Relaxed point defects in AgCNS (C2/c)

Each is one defect in a periodic cell, named by the atoms that it adds and removes. Nearby atoms may have rearranged, and its site needn't be the most stable one. Unless it was free, the lattice is the bulk crystal's, which may come from another functional.

S in place of one N atom (Ag16C16N15S17, charge +1), loosely relaxed in r2SCAN:
64
Lattice="-0.5514 8.0753 8.1215 0.5514 8.0753 -8.1215 -8.1719 0 -8.0993" pbc="T T T"
S -5.898 7.842 -13.836
S -7.693 10.662 -11.775
C -6.574 11.467 -11.089
Ag -7.079 6.451 -10.958
S -6.006 8.23 -9.63
C -5.014 7.126 -8.93
Ag -4.217 11.232 -8.628
N -4.298 6.321 -8.465
N -7.613 13.741 -7.864
N -7.855 5.646 -7.705
N -3.302 9.582 -7.562
Ag -7.362 1.156 -7.536
Ag -2.834 5.217 -7.327
Ag -7.344 9.214 -7.316
C -6.906 12.979 -7.324
C -7.106 4.902 -7.201
C -2.563 8.749 -7.195
S -1.534 7.576 -6.706
S -5.942 11.875 -6.582
S -6.106 3.827 -6.462
S -1.905 12.025 -5.658
S -1.872 3.684 -5.648
S -6.215 7.879 -5.628
Ag -4.825 5.361 -5.124
C -5.484 0.867 -4.966
C -0.9 4.754 -4.878
C -5.241 8.989 -4.912
Ag -4.803 13.243 -4.93
Ag -0.121 8.227 -4.699
N -4.783 1.635 -4.429
N -4.543 9.764 -4.38
N -0.208 5.525 -4.328
N -3.615 6.457 -3.773
N -7.912 10.449 -3.656
N -3.697 14.588 -3.722
Ag -3.223 2.721 -3.427
Ag -7.697 7.131 -3.29
C -2.867 7.205 -3.275
C -2.971 15.361 -3.226
Ag -3.404 11.036 -3.123
C -7.205 11.229 -3.147
S -1.836 8.288 -2.592
S -6.193 12.315 -2.446
S -6.067 4.345 -2.327
S -2.399 4.222 -1.613
S -6.491 8.437 -1.632
S -2.16 12.376 -1.553
C -1.342 3.174 -0.918
C -5.511 7.336 -0.918
Ag -0.764 15.002 -0.944
Ag -0.913 6.969 -0.752
C -1.193 11.255 -0.845
Ag -5.258 11.109 -0.551
N -0.576 2.444 -0.42
N -4.779 6.569 -0.42
N -0.478 10.469 -0.35
N -3.918 9.771 0.424
Ag -3.485 5.496 0.892
C -3.184 8.985 0.886
S -2.167 7.893 1.567
C -1.495 5.066 3.18
Ag -1.075 9.302 3.228
N -0.779 5.831 3.706
S -2.529 8.386 5.598

Ag in place of one S atom (Ag17C16N16S15, charge +1), loosely relaxed in r2SCAN:
64
Lattice="-0.5514 8.0753 8.1215 0.5514 8.0753 -8.1215 -8.1719 0 -8.0993" pbc="T T T"
S -5.688 7.823 -13.76
Ag -6.583 6.365 -11.895
N -7.218 10.125 -11.349
C -6.578 11.076 -11.018
Ag -6.421 8.588 -10.038
C -5.156 7.281 -9.163
Ag -4.34 11.252 -8.874
N -4.381 6.578 -8.647
N -7.741 5.72 -7.739
N -3.295 9.804 -7.719
N -7.711 13.735 -7.639
Ag -3.067 5.339 -7.488
Ag -7.516 1.099 -7.211
C -7.041 4.94 -7.216
C -2.594 9.018 -7.206
C -6.959 12.966 -7.174
Ag -7.522 9.257 -7.12
S -6.073 3.831 -6.499
S -1.632 7.913 -6.468
S -5.95 11.836 -6.544
S -2.06 3.85 -5.79
S -6.263 7.838 -5.651
S -1.75 11.847 -5.679
C -1.064 4.905 -5.028
Ag -4.79 5.284 -5.007
Ag -4.676 13.143 -4.955
C -5.261 0.84 -4.896
C -5.294 8.948 -4.929
Ag -0.555 9.386 -4.734
N -0.364 5.656 -4.463
N -4.554 1.603 -4.359
N -4.583 9.712 -4.399
N -3.632 6.451 -3.653
N -8.047 10.483 -3.68
N -3.546 14.421 -3.708
Ag -3.257 2.924 -3.313
C -2.898 7.215 -3.156
Ag -3.35 10.891 -3.158
C -7.331 11.246 -3.158
C -2.882 15.21 -3.152
Ag -7.706 6.99 -3.149
S -1.907 8.324 -2.454
S -6.268 4.298 -2.434
S -6.352 12.352 -2.43
S -2.122 4.294 -1.652
S -2.132 12.312 -1.629
S -6.541 8.317 -1.477
Ag -0.694 6.916 -0.964
C -1.171 3.17 -0.922
C -1.173 11.208 -0.89
C -5.52 7.2 -0.841
Ag -5.229 11.015 -0.711
Ag -0.829 14.944 -0.732
N -0.469 2.398 -0.391
N -4.773 6.423 -0.377
N -0.461 10.437 -0.367
N -3.935 9.707 0.41
Ag -3.359 5.325 0.816
C -3.222 8.935 0.927
S -2.234 7.839 1.644
C -1.353 4.864 3.22
Ag -1.213 9.201 3.384
N -0.669 5.637 3.772
S -2.515 8.26 5.731

Ag in place of one S atom (Ag17C16N16S15, charge -1), loosely relaxed in r2SCAN:
64
Lattice="-0.5514 8.0753 8.1215 0.5514 8.0753 -8.1215 -8.1719 0 -8.0993" pbc="T T T"
S -5.683 7.887 -13.867
Ag -7.149 7.124 -11.816
N -7.483 10.66 -11.838
C -6.746 11.332 -11.227
Ag -5.786 8.103 -9.764
C -4.133 7.205 -8.878
Ag -4.69 10.868 -8.779
N -3.71 6.28 -8.304
N -7.744 13.835 -7.724
N -7.917 5.625 -7.634
Ag -7.362 9.134 -7.629
N -3.263 9.856 -7.581
Ag -7.535 1.24 -7.217
C -7.153 4.866 -7.167
C -7.042 13.063 -7.19
Ag -2.959 4.776 -7.101
C -2.515 9.095 -7.094
S -6.134 3.761 -6.504
S -1.5 8.01 -6.423
S -6.095 11.952 -6.448
S -6.269 7.83 -5.867
S -1.853 11.932 -5.677
S -1.879 3.471 -5.483
C -5.328 8.949 -5.128
C -0.892 4.679 -4.966
C -5.322 0.905 -4.931
Ag -4.971 5.165 -4.931
Ag -4.908 13.316 -4.808
N -0.181 5.537 -4.614
N -4.659 9.75 -4.596
N -4.654 1.668 -4.346
Ag -0.808 9.25 -4.347
N -3.754 6.41 -3.76
N -3.543 14.594 -3.791
N -7.844 10.403 -3.671
Ag -3.319 10.878 -3.363
C -2.835 15.36 -3.258
Ag -7.633 6.921 -3.225
C -3.151 7.237 -3.186
Ag -3.458 2.944 -3.107
C -7.177 11.206 -3.138
S -2.287 8.354 -2.377
S -6.247 12.345 -2.409
S -6.279 4.256 -2.304
S -2.189 12.34 -1.747
S -2.187 4.374 -1.588
S -6.467 8.329 -1.646
Ag -0.069 7.048 -1.255
C -1.179 11.3 -0.999
C -1.203 3.234 -0.948
C -5.539 7.206 -0.9
Ag -5.078 10.908 -0.836
Ag -0.816 15.069 -0.83
N -0.479 2.429 -0.498
N -4.861 6.419 -0.359
N -0.436 10.604 -0.419
N -3.926 9.688 0.479
Ag -3.529 5.298 0.86
C -3.151 8.911 0.897
S -2.083 7.811 1.457
Ag -0.865 9.15 3.135
C -1.44 4.953 3.182
N -0.728 5.721 3.705
S -2.413 8.383 5.592

C in place of one N atom (Ag16C17N15S16, charge -1), loosely relaxed in r2SCAN:
64
Lattice="-0.5514 8.0753 8.1215 0.5514 8.0753 -8.1215 -8.1719 0 -8.0993" pbc="T T T"
C -7.475 10.076 -11.828
Ag -7.502 7.807 -11.614
C -6.863 11.026 -11.328
S -5.94 8.292 -9.614
Ag -4.685 10.921 -9.149
C -5.001 7.131 -8.949
N -4.295 6.327 -8.465
N -3.434 9.788 -7.876
N -7.676 5.673 -7.686
N -7.701 13.784 -7.626
C -2.747 8.974 -7.387
Ag -7.293 9.197 -7.374
Ag -7.18 1.258 -7.303
C -6.952 4.909 -7.17
Ag -3.121 5.217 -7.066
C -6.995 12.993 -7.127
S -1.782 7.875 -6.659
S -5.965 3.821 -6.451
S -6.028 11.872 -6.431
S -5.983 15.899 -5.803
S -6.213 7.809 -5.665
S -1.954 11.82 -5.737
S -1.73 3.935 -5.557
Ag -0.634 9.523 -5.253
C -5.093 0.855 -4.99
C -5.236 8.912 -4.951
C -0.825 5.114 -4.845
Ag -4.84 13.265 -4.828
Ag -5.115 5.088 -4.451
N -4.434 1.627 -4.405
N -4.525 9.695 -4.448
N -0.161 5.928 -4.323
N -3.597 6.412 -3.686
N -7.914 10.461 -3.662
N -3.554 14.48 -3.645
Ag -3.22 2.938 -3.277
Ag -7.67 6.702 -3.198
Ag -3.254 10.851 -3.184
C -7.211 11.228 -3.121
C -2.844 15.259 -3.136
C -2.991 7.187 -3.047
S -6.528 4.182 -2.502
S -6.262 12.34 -2.39
S -2.146 8.307 -2.206
S -6.521 8.259 -1.7
S -2.051 4.276 -1.617
S -2.14 12.328 -1.602
C -5.554 7.158 -0.972
C -1.088 3.159 -0.908
Ag -0.768 6.928 -0.762
Ag -5.068 10.997 -0.769
C -1.176 11.244 -0.845
Ag -0.761 14.976 -0.778
N -4.845 6.385 -0.452
N -0.379 2.376 -0.397
N -0.487 10.486 -0.278
N -3.87 9.775 0.487
Ag -3.663 5.046 0.694
C -3.163 8.991 0.996
S -2.22 7.848 1.69
C -1.517 4.858 3.078
Ag -0.911 9.183 3.224
N -0.811 5.635 3.592
S -2.404 8.288 5.678

C in place of one S atom (Ag16C17N16S15, charge -2), loosely relaxed in r2SCAN:
64
Lattice="-0.5514 8.0753 8.1215 0.5514 8.0753 -8.1215 -8.1719 0 -8.0993" pbc="T T T"
S -5.61 7.908 -13.878
N -7.445 10.577 -11.839
C -6.678 11.267 -11.281
Ag -6.923 7.036 -11.184
C -5.771 7.954 -9.698
Ag -4.591 9.832 -9.559
C -5.072 7.058 -8.973
Ag -7.207 9.181 -8.84
N -4.414 6.23 -8.407
N -3.203 9.839 -7.764
N -7.701 13.809 -7.702
N -7.944 5.538 -7.552
Ag -7.438 1.252 -7.257
C -2.547 9.033 -7.216
C -7.139 4.82 -7.094
Ag -3.091 5.364 -7.052
C -7.004 13.048 -7.142
S -1.611 7.898 -6.482
S -6.087 3.768 -6.408
S -6.062 11.958 -6.377
S -1.72 3.995 -5.6
S -6.368 7.797 -5.63
S -1.949 11.838 -5.581
C -5.185 0.927 -5.041
C -0.77 5.117 -4.871
C -5.385 8.889 -4.924
Ag -5.093 5.333 -4.801
Ag -0.523 9.167 -4.699
Ag -5.106 13.392 -4.636
N -4.469 1.693 -4.517
N -0.062 5.897 -4.353
N -4.685 9.693 -4.433
N -3.637 6.434 -3.678
N -3.626 14.575 -3.662
N -7.959 10.45 -3.636
Ag -3.239 3.009 -3.374
Ag -7.504 6.73 -3.218
C -3.007 7.277 -3.159
Ag -3.47 10.988 -3.218
C -7.268 11.202 -3.061
C -2.898 15.333 -3.147
S -6.174 4.17 -2.389
S -2.092 8.404 -2.422
S -6.361 12.317 -2.276
S -2.17 4.325 -1.604
S -6.46 8.262 -1.607
S -2.333 12.424 -1.574
C -1.197 3.196 -0.94
Ag -0.628 6.92 -0.921
C -5.497 7.181 -0.854
C -1.29 11.348 -0.931
Ag -0.769 15.002 -0.839
Ag -5.092 11.08 -0.605
N -0.482 2.398 -0.463
N -0.532 10.59 -0.453
N -4.789 6.417 -0.316
N -3.822 9.796 0.527
Ag -3.75 5.146 1.007
C -3.081 9.004 0.974
S -2.083 7.852 1.557
Ag -0.657 9.037 3.117
C -1.535 4.867 3.269
N -0.825 5.624 3.813
S -2.445 8.344 5.675

C in place of one S atom (Ag16C17N16S15, charge -1, atomic moments summing to 0.6 μB), loosely relaxed in r2SCAN:
64
Lattice="-0.5514 8.0753 8.1215 0.5514 8.0753 -8.1215 -8.1719 0 -8.0993" pbc="T T T"
S -5.651 7.896 -13.834
N -7.444 10.555 -11.832
C -6.69 11.26 -11.273
Ag -6.963 7.013 -11.159
C -5.785 7.938 -9.679
Ag -4.709 10.033 -9.383
C -4.962 7.111 -9.011
Ag -7.237 9.167 -8.848
N -4.246 6.338 -8.452
N -7.817 5.666 -7.69
N -3.238 9.766 -7.734
N -7.705 13.796 -7.706
Ag -7.38 1.205 -7.319
C -7.082 4.915 -7.172
C -2.561 8.969 -7.2
C -7.003 13.025 -7.165
Ag -3.02 5.317 -7.075
S -1.585 7.879 -6.455
S -6.077 3.859 -6.431
S -6.054 11.917 -6.428
S -6.355 7.857 -5.678
S -1.735 3.935 -5.554
S -1.93 11.842 -5.592
C -5.249 0.919 -4.96
C -5.352 8.918 -4.956
C -0.784 5.063 -4.826
Ag -5.091 5.42 -4.849
Ag -0.47 9.211 -4.828
Ag -4.981 13.353 -4.776
N -4.557 1.683 -4.403
N -4.631 9.684 -4.435
N -0.084 5.843 -4.299
N -3.635 6.429 -3.662
N -3.655 14.572 -3.653
N -7.953 10.459 -3.622
Ag -3.256 3.003 -3.343
Ag -7.545 6.805 -3.254
Ag -3.486 11.022 -3.231
C -2.986 7.256 -3.143
C -7.241 11.203 -3.064
C -2.917 15.327 -3.144
S -6.196 4.156 -2.363
S -2.063 8.388 -2.41
S -6.284 12.294 -2.303
S -2.212 4.303 -1.561
S -6.464 8.278 -1.612
S -2.315 12.439 -1.565
C -1.196 3.202 -0.9
Ag -0.835 6.864 -0.907
C -5.501 7.184 -0.867
C -1.332 11.321 -0.9
Ag -0.763 14.979 -0.851
Ag -5.144 10.938 -0.644
N -0.454 2.429 -0.426
N -0.603 10.542 -0.408
N -4.793 6.422 -0.331
N -3.872 9.765 0.572
Ag -3.698 5.13 0.95
C -3.123 8.977 1.013
S -2.113 7.838 1.607
Ag -0.71 9.091 3.138
C -1.505 4.872 3.242
N -0.788 5.629 3.775
S -2.46 8.342 5.672
